Hf8Ru3Pt (P4/mmm)

Hf8Ru3Pt was derived from Ti8Ru3Pd (P4/mmm; itself a constructed crystal) by replacing Ti by Hf, then replacing Pd by Pt.

Method
We optimised the atoms and lattice with plane-wave r2SCAN, keeping the symmetry. For comparison we relaxed it with PBEsol and the machine-learned potential PET-OMat-S.

Computing times, on virtual CPUs of a shared AMD EPYC server
Method | k-points | One run
r2SCAN | 9×9×2 | 86 s on 1 CPU
PBEsol | 9×9×2 | 69 s on 1 CPU
r2SCAN (second run) | 9×9×2 | 63 s on 1 CPU
PET-OMat-S | n/a | under 1 s on 1 CPU
PBEsol+DMFT (w2dynamics) | 10×10×2 | not given
One run is the wall time to compute the 12-atom cell from scratch, at fixed geometry with those k-points, plus any analysis of its bands, orbitals and charges, which differs between methods. DMFT's k-points and times are for primitive cells, which can have fewer atoms, and one run covers its bands and all the iterations of its loop.

The density of states is a broadened average over interpolated bands, and can be 20% or more from the value at the Fermi level itself.

Structure
The crystal is tetragonal (P4/mmm). Its primitive cell in POSCAR format:
Hf8Ru3Pt
1.0
3.2627 0 0
0 3.2627 0
0 0 21.0202
Hf Ru Pt
8 3 1
Direct
0 0 0.1732
0 0 0.8268
0 0 0.3251
0 0 0.6749
0.5 0.5 0.0757
0.5 0.5 0.9243
0.5 0.5 0.4204
0.5 0.5 0.5796
0 0 0
0.5 0.5 0.2484
0.5 0.5 0.7516
0 0 0.5

Stability
At 0 K, PBEsol finds no imaginary vibration at the zone centre.

Properties
Property | Method and value
Formation energy (eV/atom) | r2SCAN gives −0.574, PBEsol gives −0.522, PET-OMat-S gives −0.542
Volume per atom (Å³) | r2SCAN gives 18.65, PBEsol gives 18.18, PET-OMat-S gives 18.83
Bulk modulus (GPa) | r2SCAN gives 157, PBEsol gives 163, PET-OMat-S gives 151
Density of states within 0.4 eV of E_F (states/eV per atom) | r2SCAN gives 0.84, PBEsol gives 0.88
Shear modulus (GPa) | r2SCAN gives 75, PBEsol gives 74, PET-OMat-S gives 64
Debye temperature from elasticity (K) | r2SCAN gives 288, PBEsol gives 285, PET-OMat-S gives 266

It has no band gap in r2SCAN, and the states at the Fermi level are mainly Hf d. Dynamical mean-field theory (PBEsol+DMFT in w2dynamics; U = 4.7 eV and J = 0.62 eV on Ru d) describes the paramagnet at 600 K. Such results depend on U and J. The paramagnet is a Fermi liquid. It has a mass enhancement of 1.0 and no large unscreened d moment.